Relaxed structures from a DFT study of these cases:
- F in place of one Ti atom 0.4 Å below the Si/Ti-terminated TiSi(210) surface; axes b < c < a
- F in place of one Ti atom 0.8 Å below the Si/Ti-terminated TiSi(210) surface; axes b < c < a
- F in place of one Ti atom 3.1 Å below the Si/Ti-terminated TiSi(210) surface; axes b < c < a
- F in place of one Ti atom 5.1 Å below the Si/Ti-terminated TiSi(210) surface; axes b < c < a

They can include metastable forms, forms that only their symmetry keeps from distorting, and reference structures, such as a clean host or a free molecule. Many lattices were held, and may come from another functional. Learned potentials proposed many of the starting structures, and made any amorphous part.

A slab (1 F, 40 Si and 39 Ti atoms), relaxed in rev-vdW-DF2 with the first 24 atoms held:
80
Lattice="10.9641 0 0 -4.5495 8.8918 0 0 0 24" pbc="T T F"
Si 2.249 3.132 5.5
Si 7.063 4.437 5.5
Si -0.026 7.578 5.5
Si 4.788 8.883 5.5
Ti 0.701 1.08 5.642
Ti 4.493 4.382 5.642
Ti -1.574 5.526 5.642
Ti 2.218 8.828 5.642
Ti 3.853 1.25 6.136
Ti 8.75 2.393 6.136
Ti 1.578 5.696 6.136
Ti 6.475 6.839 6.136
Si 6.18 2.338 6.278
Si 0.03 3.644 6.278
Si 3.905 6.785 6.278
Si -2.245 8.089 6.278
Si -0.157 1.901 7.926
Si 4.657 3.206 7.926
Si -2.432 6.347 7.926
Si 2.382 7.652 7.926
Ti 2.087 3.151 8.068
Ti 6.984 4.295 8.068
Ti -0.188 7.597 8.068
Ti 4.709 8.741 8.068
Ti 1.442 0.03 8.571
Ti 6.352 1.15 8.572
Ti -0.831 4.476 8.576
Ti 4.075 5.599 8.575
Si 3.777 1.104 8.707
Si 8.593 2.407 8.696
Si 1.496 5.56 8.698
Si 6.316 6.853 8.699
Si 8.408 0.678 10.365
Si 2.259 1.978 10.352
Si 6.135 5.126 10.367
Si -0.014 6.432 10.364
Ti -0.314 1.925 10.498
Ti 4.581 3.07 10.49
Ti -2.588 6.374 10.5
Ti 2.308 7.517 10.497
Ti 7.757 3.245 10.967
Ti 1.685 4.383 10.972
Ti 5.471 7.688 10.974
Ti -0.605 8.836 11.016
Si 6.194 1.197 11.132
Si -0.881 4.334 11.138
Si 3.924 5.645 11.148
Si -3.166 8.779 11.137
Si -0.139 0.763 12.767
Si 3.755 3.881 12.757
Si -2.407 5.218 12.76
Si 1.425 8.356 12.76
Ti 2.165 1.849 12.922
Ti 8.234 0.712 12.958
Ti 5.981 5.158 12.966
Ti -0.096 6.299 12.955
Ti 5.379 2.036 13.405
Ti -0.718 3.159 13.427
Ti 3.047 6.467 13.44
Ti -2.988 7.614 13.417
Si 7.664 3.157 13.528
Si 1.536 4.381 13.531
Si 5.359 7.599 13.536
Si 3.796 0.03 13.747
Ti -0.153 0.611 15.288
Si 1.37 2.741 15.334
Ti 3.654 3.957 15.255
Ti -2.382 5.047 15.272
Ti 1.399 8.366 15.268
Si 6.253 3.883 15.442
Si -0.913 7.176 15.379
Si 3.954 8.365 15.451
Ti 7.924 1.902 15.666
Ti 0.678 5.267 15.703
Ti 5.546 6.287 15.657
Si 5.176 1.845 15.996
Si -3.242 7.431 16.017
Si -0.847 3.154 16.105
Si 2.967 6.287 16.113
F 1.29 0.03 16.927

A slab (1 F, 40 Si and 39 Ti atoms), relaxed in rev-vdW-DF2 with the first 24 atoms held:
80
Lattice="10.9641 0 0 -4.5495 8.8918 0 0 0 24" pbc="T T F"
Si 2.249 3.132 5.5
Si 7.063 4.437 5.5
Si -0.026 7.578 5.5
Si 4.788 8.883 5.5
Ti 0.701 1.08 5.642
Ti 4.493 4.382 5.642
Ti -1.574 5.526 5.642
Ti 2.218 8.828 5.642
Ti 3.853 1.25 6.136
Ti 8.75 2.393 6.136
Ti 1.578 5.696 6.136
Ti 6.475 6.839 6.136
Si 6.18 2.338 6.278
Si 0.03 3.644 6.278
Si 3.905 6.785 6.278
Si -2.245 8.089 6.278
Si -0.157 1.901 7.926
Si 4.657 3.206 7.926
Si -2.432 6.347 7.926
Si 2.382 7.652 7.926
Ti 2.087 3.151 8.068
Ti 6.984 4.295 8.068
Ti -0.188 7.597 8.068
Ti 4.709 8.741 8.068
Ti 1.444 0.03 8.58
Ti 6.353 1.151 8.57
Ti -0.83 4.477 8.577
Ti 4.075 5.6 8.57
Si 3.775 1.106 8.712
Si 8.595 2.405 8.694
Si 1.495 5.561 8.695
Si 6.317 6.856 8.697
Si 8.407 0.676 10.365
Si 2.259 1.98 10.366
Si 6.135 5.126 10.357
Si -0.015 6.432 10.364
Ti -0.315 1.917 10.506
Ti 4.582 3.073 10.488
Ti -2.588 6.372 10.489
Ti 2.305 7.515 10.497
Ti 7.757 3.242 10.958
Ti 1.687 4.39 10.966
Ti 5.478 7.691 10.975
Ti -0.605 8.836 11.02
Si 6.194 1.195 11.128
Si -0.873 4.328 11.141
Si 3.925 5.649 11.14
Si -3.16 8.775 11.155
Si 3.742 3.886 12.745
Si -2.415 5.209 12.734
Si -0.135 0.746 12.792
Si 1.413 8.359 12.762
Ti 2.153 1.868 12.949
Ti 5.971 5.137 12.941
Ti 8.236 0.693 12.957
Ti -0.117 6.311 12.957
Ti 5.367 2.034 13.392
Ti -0.698 3.155 13.449
Ti 3.047 6.482 13.43
Ti -2.997 7.593 13.447
Si 7.667 3.138 13.516
Si 1.529 4.405 13.527
Si 5.366 7.571 13.529
Si 3.787 0.033 13.759
Ti 3.642 3.964 15.238
Ti -2.43 5.072 15.223
Ti -0.127 0.552 15.346
Ti 1.407 8.367 15.267
Si 1.425 2.722 15.42
Si 6.231 3.868 15.41
Si -0.923 7.188 15.437
Si 3.954 8.361 15.462
Ti 5.589 6.289 15.646
Ti 7.905 1.896 15.669
Ti 0.678 5.24 15.716
Si 5.139 1.836 15.981
Si -3.204 7.377 16.044
Si -0.912 3.22 16.065
Si 2.977 6.294 16.111
F 1.255 1.365 16.665

A slab (1 F, 40 Si and 39 Ti atoms), relaxed in rev-vdW-DF2 with the first 24 atoms held:
80
Lattice="10.9641 0 0 -4.5495 8.8918 0 0 0 24" pbc="T T F"
Si 2.249 3.132 5.5
Si 7.063 4.437 5.5
Si -0.026 7.578 5.5
Si 4.788 8.883 5.5
Ti 0.701 1.08 5.642
Ti 4.493 4.382 5.642
Ti -1.574 5.526 5.642
Ti 2.218 8.828 5.642
Ti 3.853 1.25 6.136
Ti 8.75 2.393 6.136
Ti 1.578 5.696 6.136
Ti 6.475 6.839 6.136
Si 6.18 2.338 6.278
Si 0.03 3.644 6.278
Si 3.905 6.785 6.278
Si -2.245 8.089 6.278
Si -0.157 1.901 7.926
Si 4.657 3.206 7.926
Si -2.432 6.347 7.926
Si 2.382 7.652 7.926
Ti 2.087 3.151 8.068
Ti 6.984 4.295 8.068
Ti -0.188 7.597 8.068
Ti 4.709 8.741 8.068
Ti 1.444 0.03 8.572
Ti 6.353 1.152 8.574
Ti -0.83 4.478 8.574
Ti 4.075 5.598 8.575
Si 3.777 1.105 8.706
Si 8.594 2.407 8.697
Si 1.496 5.561 8.7
Si 6.316 6.854 8.698
Si 8.408 0.678 10.367
Si 2.26 1.977 10.351
Si 6.134 5.124 10.362
Si -0.012 6.433 10.37
Ti -0.314 1.924 10.495
Ti 4.579 3.072 10.497
Ti -2.587 6.373 10.492
Ti 2.308 7.515 10.495
Ti 7.756 3.244 10.968
Ti 1.687 4.381 10.975
Ti 5.472 7.687 10.975
Ti -0.6 8.839 11.009
Si 6.196 1.2 11.138
Si -0.88 4.333 11.136
Si -3.161 8.773 11.14
Si 3.922 5.644 11.151
Si -2.412 5.219 12.749
Si -0.134 0.761 12.755
Si 3.755 3.885 12.776
Si 1.421 8.354 12.753
Ti 2.173 1.845 12.919
Ti 5.976 5.157 12.948
Ti 8.243 0.702 12.962
Ti -0.104 6.295 12.971
Ti 5.37 2.032 13.416
Ti -0.718 3.17 13.414
Ti 3.043 6.478 13.444
Ti -2.988 7.606 13.432
Si 7.672 3.147 13.536
Si 1.541 4.375 13.531
Si 5.365 7.594 13.54
Si 3.801 0.016 13.736
Ti -0.18 0.623 15.252
Si 1.339 2.712 15.337
Ti 3.637 3.925 15.301
Ti -2.415 5.114 15.251
Ti 1.419 8.297 15.252
Si 6.272 3.911 15.397
Si -0.925 7.223 15.469
Si 3.962 8.359 15.465
Ti 7.967 1.916 15.698
Ti 0.704 5.291 15.681
Ti 5.626 6.311 15.665
Si 5.385 1.729 15.98
Si -0.854 3.195 16.089
Si 3.017 6.269 16.126
Si -3.199 7.555 16.066
F 4.051 2.478 16.856

A slab (1 F, 40 Si and 39 Ti atoms), relaxed in rev-vdW-DF2 with the first 24 atoms held:
80
Lattice="10.9641 0 0 -4.5495 8.8918 0 0 0 24" pbc="T T F"
Si 2.249 3.132 5.5
Si 7.063 4.437 5.5
Si -0.026 7.578 5.5
Si 4.788 8.883 5.5
Ti 0.701 1.08 5.642
Ti 4.493 4.382 5.642
Ti -1.574 5.526 5.642
Ti 2.218 8.828 5.642
Ti 3.853 1.25 6.136
Ti 8.75 2.393 6.136
Ti 1.578 5.696 6.136
Ti 6.475 6.839 6.136
Si 6.18 2.338 6.278
Si 0.03 3.644 6.278
Si 3.905 6.785 6.278
Si -2.245 8.089 6.278
Si -0.157 1.901 7.926
Si 4.657 3.206 7.926
Si -2.432 6.347 7.926
Si 2.382 7.652 7.926
Ti 2.087 3.151 8.068
Ti 6.984 4.295 8.068
Ti -0.188 7.597 8.068
Ti 4.709 8.741 8.068
Ti 1.442 0.028 8.58
Ti 6.351 1.151 8.569
Ti -0.832 4.477 8.57
Ti 4.073 5.598 8.576
Si 3.77 1.115 8.699
Si 8.593 2.408 8.697
Si 1.495 5.555 8.698
Si 6.315 6.853 8.698
Si 8.41 0.676 10.358
Si 2.265 1.98 10.372
Si 6.129 5.122 10.357
Si -0.011 6.423 10.363
Ti -0.311 1.923 10.498
Ti 4.573 3.075 10.512
Ti -2.592 6.369 10.49
Ti 2.324 7.498 10.495
Ti 7.743 3.245 10.968
Ti 1.673 4.377 10.976
Ti 5.471 7.681 10.979
Ti -0.595 8.834 10.972
Si 6.195 1.199 11.129
Si -0.894 4.326 11.128
Si -3.164 8.771 11.149
Si 3.925 5.604 11.165
Si 1.472 8.326 12.733
Si -0.132 0.785 12.769
Si -2.41 5.221 12.755
Ti 8.237 0.724 12.942
Si 3.781 3.917 12.908
Ti 5.98 5.177 12.942
Ti -0.087 6.266 12.948
Ti 2.218 1.823 12.958
Ti 5.36 1.977 13.436
Ti -0.737 3.181 13.418
Ti 3.069 6.482 13.447
Si 7.638 3.164 13.528
Si 1.558 4.383 13.55
Ti -3 7.606 13.452
Si 5.374 7.605 13.533
Si -0.724 8.786 13.538
Ti 1.358 8.327 15.239
Ti -0.184 0.627 15.291
Si 1.297 2.686 15.298
Si 6.123 3.895 15.32
Ti -2.449 5.055 15.263
Si -0.926 7.149 15.442
Si 3.932 8.434 15.397
Ti 2.992 0.781 15.69
Ti 7.87 1.942 15.688
Ti 0.735 5.281 15.708
Ti 5.649 6.418 15.698
Si 5.331 1.782 16.092
Si -0.931 3.147 16.07
Si 3.071 6.387 16.089
Si -3.15 7.636 16.141
F 1.994 3.726 16.597

A slab (1 F, 40 Si and 39 Ti atoms), relaxed in rev-vdW-DF2 with the first 24 atoms held:
80
Lattice="10.9641 0 0 -4.5495 8.8918 0 0 0 24" pbc="T T F"
Si 2.249 3.132 5.5
Si 7.063 4.437 5.5
Si -0.026 7.578 5.5
Si 4.788 8.883 5.5
Ti 0.701 1.08 5.642
Ti 4.493 4.382 5.642
Ti -1.574 5.526 5.642
Ti 2.218 8.828 5.642
Ti 3.853 1.25 6.136
Ti 8.75 2.393 6.136
Ti 1.578 5.696 6.136
Ti 6.475 6.839 6.136
Si 6.18 2.338 6.278
Si 0.03 3.644 6.278
Si 3.905 6.785 6.278
Si -2.245 8.089 6.278
Si -0.157 1.901 7.926
Si 4.657 3.206 7.926
Si -2.432 6.347 7.926
Si 2.382 7.652 7.926
Ti 2.087 3.151 8.068
Ti 6.984 4.295 8.068
Ti -0.188 7.597 8.068
Ti 4.709 8.741 8.068
Ti 1.443 0.029 8.571
Ti 6.351 1.153 8.57
Ti -0.832 4.479 8.572
Ti 4.074 5.599 8.574
Si 3.774 1.11 8.702
Si 8.594 2.408 8.696
Si 1.495 5.557 8.703
Si 6.315 6.852 8.697
Si 8.407 0.676 10.359
Si 2.262 1.98 10.355
Si 6.132 5.119 10.357
Si -0.012 6.43 10.371
Ti -0.311 1.925 10.491
Ti 4.57 3.077 10.509
Ti -2.59 6.367 10.49
Ti 2.319 7.501 10.506
Ti 7.756 3.247 10.968
Ti 1.679 4.379 10.974
Ti 5.466 7.679 10.972
Ti -0.602 8.842 10.993
Si 6.195 1.205 11.134
Si -0.88 4.33 11.137
Si -3.167 8.77 11.132
Si 3.926 5.605 11.163
Si -0.137 0.765 12.746
Si 1.44 8.35 12.747
Si -2.401 5.221 12.757
Ti 8.239 0.71 12.945
Ti 2.19 1.831 12.908
Si 3.775 3.914 12.906
Ti 5.99 5.167 12.936
Ti -0.088 6.289 12.972
Ti 5.372 1.998 13.437
Ti -0.701 3.169 13.428
Ti 3.053 6.498 13.421
Ti -3.004 7.611 13.43
Si 7.669 3.154 13.526
Si 5.366 7.589 13.529
Si 1.57 4.391 13.566
Si -0.754 8.848 13.629
Ti -0.192 0.621 15.241
Si 6.173 3.882 15.311
Ti -2.412 5.054 15.266
Ti 1.368 8.329 15.252
Si 1.363 2.772 15.35
Si 3.927 8.385 15.426
Si -0.937 7.181 15.461
Ti 7.922 1.926 15.686
Ti 0.695 5.302 15.707
Ti 5.632 6.379 15.684
Ti 2.955 0.84 16.064
Si 5.406 1.774 16.06
Si -0.852 3.158 16.093
Si 3.041 6.292 16.067
Si -3.194 7.594 16.093
F 2.832 1.109 17.84

A slab (1 F, 40 Si and 39 Ti atoms), relaxed in rev-vdW-DF2 with the first 24 atoms held:
80
Lattice="10.9641 0 0 -4.5495 8.8918 0 0 0 24" pbc="T T F"
Si 2.249 3.132 5.5
Si 7.063 4.437 5.5
Si -0.026 7.578 5.5
Si 4.788 8.883 5.5
Ti 0.701 1.08 5.642
Ti 4.493 4.382 5.642
Ti -1.574 5.526 5.642
Ti 2.218 8.828 5.642
Ti 3.853 1.25 6.136
Ti 8.75 2.393 6.136
Ti 1.578 5.696 6.136
Ti 6.475 6.839 6.136
Si 6.18 2.338 6.278
Si 0.03 3.644 6.278
Si 3.905 6.785 6.278
Si -2.245 8.089 6.278
Si -0.157 1.901 7.926
Si 4.657 3.206 7.926
Si -2.432 6.347 7.926
Si 2.382 7.652 7.926
Ti 2.087 3.151 8.068
Ti 6.984 4.295 8.068
Ti -0.188 7.597 8.068
Ti 4.709 8.741 8.068
Ti 1.444 0.035 8.561
Ti 6.347 1.147 8.577
Ti -0.833 4.469 8.586
Ti 4.074 5.601 8.58
Si 3.773 1.112 8.691
Si 8.594 2.381 8.704
Si 1.495 5.562 8.703
Si 6.317 6.853 8.69
Si 2.279 1.975 10.365
Si 6.114 5.133 10.362
Si -0.006 6.421 10.379
Si 8.438 0.717 10.472
Ti -0.288 1.928 10.466
Ti 4.584 3.065 10.49
Ti -2.584 6.344 10.483
Ti 2.301 7.529 10.499
Ti 7.741 3.282 10.947
Ti 1.682 4.385 10.979
Ti 5.495 7.681 10.959
Ti -0.549 8.838 10.963
Si -3.1 8.743 11.109
Si 6.228 1.222 11.17
Si -0.885 4.312 11.164
Si 3.9 5.667 11.158
Si -0.089 0.679 12.632
Si 3.735 3.89 12.753
Si -2.426 5.244 12.756
Si 1.626 8.42 12.842
Ti 2.208 1.791 12.958
Ti 5.942 5.21 12.954
Ti -0.077 6.268 12.965
Ti 5.313 2.02 13.444
Ti -3.008 7.607 13.444
Ti -0.791 3.121 13.474
Si 7.509 3.271 13.503
Si 1.509 4.313 13.549
Ti 3.037 6.401 13.5
Si 5.318 7.611 13.515
Si -0.687 8.766 13.533
F 9.053 1.332 14.031
Ti -0.239 0.636 15.252
Ti 3.582 3.886 15.271
Ti -2.505 5.091 15.267
Ti 1.31 8.329 15.33
Si 1.277 2.708 15.444
Si -0.972 7.165 15.433
Si 6.162 3.945 15.482
Ti 7.874 1.919 15.592
Ti 2.947 0.828 15.664
Ti 0.642 5.256 15.697
Ti 5.592 6.4 15.651
Si 3.861 8.271 15.784
Si 5.253 1.834 16.09
Si -3.206 7.647 16.097
Si -0.948 3.242 16.2
Si 2.945 6.2 16.193

A slab (1 F, 40 Si and 39 Ti atoms), relaxed in rev-vdW-DF2 with the first 24 atoms held:
80
Lattice="10.9641 0 0 -4.5495 8.8918 0 0 0 24" pbc="T T F"
Si 2.249 3.132 5.5
Si 7.063 4.437 5.5
Si -0.026 7.578 5.5
Si 4.788 8.883 5.5
Ti 0.701 1.08 5.642
Ti 4.493 4.382 5.642
Ti -1.574 5.526 5.642
Ti 2.218 8.828 5.642
Ti 3.853 1.25 6.136
Ti 8.75 2.393 6.136
Ti 1.578 5.696 6.136
Ti 6.475 6.839 6.136
Si 6.18 2.338 6.278
Si 0.03 3.644 6.278
Si 3.905 6.785 6.278
Si -2.245 8.089 6.278
Si -0.157 1.901 7.926
Si 4.657 3.206 7.926
Si -2.432 6.347 7.926
Si 2.382 7.652 7.926
Ti 2.087 3.151 8.068
Ti 6.984 4.295 8.068
Ti -0.188 7.597 8.068
Ti 4.709 8.741 8.068
Ti 1.44 0.033 8.591
Ti 6.346 1.143 8.564
Ti -0.839 4.468 8.581
Ti 4.08 5.596 8.579
Si 3.766 1.112 8.685
Si 8.591 2.381 8.711
Si 1.495 5.552 8.691
Si 6.317 6.862 8.706
Si 2.275 1.978 10.374
Si 6.143 5.133 10.372
Si -0.002 6.419 10.361
Ti 2.332 7.496 10.443
Si 8.441 0.706 10.475
Ti -0.293 1.939 10.488
Ti 4.596 3.06 10.483
Ti -2.578 6.398 10.492
Ti -0.593 8.831 10.947
Ti 7.752 3.272 10.973
Ti 1.703 4.388 10.977
Ti 5.496 7.689 11.003
Si 6.225 1.2 11.145
Si -0.877 4.332 11.144
Si 3.935 5.652 11.153
Si -3.172 8.807 11.182
Si 1.473 8.221 12.646
Si -0.263 0.823 12.782
Si 3.815 3.871 12.76
Si -2.39 5.312 12.764
Ti 2.229 1.812 12.972
Ti 6.008 5.231 12.974
Ti -0.06 6.232 12.97
Ti 5.445 2.006 13.479
Ti -0.661 3.246 13.467
Si 7.73 3.304 13.527
Ti 3.104 6.423 13.457
Ti -2.987 7.66 13.476
Si -0.658 8.807 13.522
Si 1.619 4.349 13.551
Si 5.347 7.675 13.601
F 7.247 0.865 14.043
Ti 1.473 8.405 15.23
Ti -0.087 0.657 15.335
Ti 3.699 3.928 15.272
Ti -2.382 5.132 15.289
Si -0.852 7.218 15.421
Si 1.404 2.756 15.46
Si 6.292 3.934 15.458
Ti 7.981 1.902 15.608
Ti 3.053 0.857 15.679
Ti 0.746 5.287 15.693
Ti 5.723 6.372 15.693
Si 4.126 8.326 15.881
Si -0.85 3.213 16.116
Si 3.046 6.274 16.125
Si -3.086 7.662 16.131
Si 5.328 1.889 16.205

A slab (1 F, 40 Si and 39 Ti atoms), relaxed in rev-vdW-DF2 with the first 24 atoms held:
80
Lattice="10.9641 0 0 -4.5495 8.8918 0 0 0 24" pbc="T T F"
Si 2.249 3.132 5.5
Si 7.063 4.437 5.5
Si -0.026 7.578 5.5
Si 4.788 8.883 5.5
Ti 0.701 1.08 5.642
Ti 4.493 4.382 5.642
Ti -1.574 5.526 5.642
Ti 2.218 8.828 5.642
Ti 3.853 1.25 6.136
Ti 8.75 2.393 6.136
Ti 1.578 5.696 6.136
Ti 6.475 6.839 6.136
Si 6.18 2.338 6.278
Si 0.03 3.644 6.278
Si 3.905 6.785 6.278
Si -2.245 8.089 6.278
Si -0.157 1.901 7.926
Si 4.657 3.206 7.926
Si -2.432 6.347 7.926
Si 2.382 7.652 7.926
Ti 2.087 3.151 8.068
Ti 6.984 4.295 8.068
Ti -0.188 7.597 8.068
Ti 4.709 8.741 8.068
Ti 1.467 0.049 8.571
Ti 6.365 1.154 8.575
Ti -0.837 4.482 8.583
Ti 4.079 5.597 8.578
Si 3.791 1.122 8.698
Si 8.592 2.391 8.73
Si 1.498 5.56 8.696
Si 6.332 6.905 8.814
Si 6.133 5.081 10.329
Si 8.519 0.582 10.425
Si 2.29 2.002 10.372
Si 0.001 6.445 10.37
Ti -0.293 1.971 10.493
Ti 4.599 3.063 10.497
Ti -2.532 6.371 10.457
Ti 2.294 7.519 10.494
Ti 7.764 3.261 10.986
Ti 1.7 4.404 10.975
Ti -0.565 8.864 10.976
Si 6.247 1.208 11.134
Si -0.867 4.347 11.146
Si -3.176 8.865 11.111
Si 3.972 5.716 11.178
F 6.309 7.1 12.153
Si 3.723 3.907 12.741
Si -0.176 0.887 12.757
Si -2.386 5.226 12.762
Si 1.481 8.352 12.769
Ti 8.212 0.777 13
Ti 2.191 1.839 12.992
Ti 5.936 5.141 13.006
Ti -0.074 6.295 12.965
Ti 5.328 2.03 13.424
Ti -0.739 3.221 13.466
Ti 3.021 6.455 13.48
Ti -3.005 7.624 13.478
Si -0.726 8.812 13.542
Si 7.626 3.193 13.569
Si 1.537 4.359 13.551
Si 5.189 7.723 13.596
Ti -0.195 0.651 15.254
Ti 3.606 3.947 15.26
Ti -2.485 5.128 15.274
Ti 1.322 8.394 15.286
Si 1.315 2.761 15.457
Si 6.185 3.959 15.468
Si -0.949 7.199 15.459
Si 3.901 8.424 15.58
Ti 2.952 0.856 15.688
Ti 7.877 1.958 15.719
Ti 0.691 5.304 15.703
Ti 5.611 6.41 15.651
Si 5.246 1.87 16.106
Si -0.922 3.231 16.122
Si 2.987 6.304 16.144
Si -3.186 7.672 16.132

A slab (1 F, 40 Si and 39 Ti atoms), relaxed in rev-vdW-DF2 with the first 24 atoms held:
80
Lattice="10.9641 0 0 -4.5495 8.8918 0 0 0 24" pbc="T T F"
Si 2.249 3.132 5.5
Si 7.063 4.437 5.5
Si -0.026 7.578 5.5
Si 4.788 8.883 5.5
Ti 0.701 1.08 5.642
Ti 4.493 4.382 5.642
Ti -1.574 5.526 5.642
Ti 2.218 8.828 5.642
Ti 3.853 1.25 6.136
Ti 8.75 2.393 6.136
Ti 1.578 5.696 6.136
Ti 6.475 6.839 6.136
Si 6.18 2.338 6.278
Si 0.03 3.644 6.278
Si 3.905 6.785 6.278
Si -2.245 8.089 6.278
Si -0.157 1.901 7.926
Si 4.657 3.206 7.926
Si -2.432 6.347 7.926
Si 2.382 7.652 7.926
Ti 2.087 3.151 8.068
Ti 6.984 4.295 8.068
Ti -0.188 7.597 8.068
Ti 4.709 8.741 8.068
Ti 1.463 0.052 8.575
Ti 6.363 1.154 8.575
Ti -0.839 4.478 8.581
Ti 4.078 5.598 8.577
Si 3.789 1.122 8.699
Si 8.592 2.392 8.732
Si 1.494 5.563 8.696
Si 6.331 6.899 8.793
Si 6.115 5.047 10.302
Si 8.515 0.586 10.42
Si 2.297 2.039 10.372
Si -0.019 6.449 10.367
Ti -0.288 1.969 10.496
Ti 4.6 3.055 10.498
Ti -2.578 6.383 10.499
Ti 2.282 7.523 10.487
Ti 7.771 3.272 10.995
Ti 1.721 4.433 10.981
Ti -0.566 8.87 10.984
Si 1.396 0.034 11.109
Si 6.254 1.212 11.136
Si -0.844 4.342 11.145
Si 4.008 5.757 11.179
F 6.668 6.966 11.922
Si 3.751 3.929 12.74
Si -0.157 0.835 12.757
Si -2.331 5.173 12.789
Si 1.495 8.356 12.769
Ti 8.231 0.773 13.001
Ti 2.206 1.855 12.999
Ti 5.976 5.172 12.986
Ti -0.06 6.305 12.962
Ti 5.345 2.039 13.424
Ti -0.707 3.191 13.464
Ti 3.062 6.476 13.476
Ti -2.984 7.606 13.473
Si -0.713 8.819 13.549
Si 7.645 3.179 13.581
Si 1.558 4.377 13.554
Si 5.227 7.742 13.641
Ti -0.168 0.694 15.29
Ti 3.633 3.967 15.258
Ti -2.468 5.138 15.285
Ti 1.347 8.4 15.285
Si 1.347 2.784 15.472
Si 6.208 3.962 15.462
Si -0.928 7.212 15.467
Si 3.932 8.433 15.564
Ti 2.975 0.87 15.69
Ti 7.9 1.965 15.734
Ti 0.719 5.323 15.708
Ti 5.643 6.402 15.666
Si 5.269 1.877 16.109
Si -0.896 3.246 16.124
Si 3.012 6.317 16.148
Si -3.169 7.685 16.13
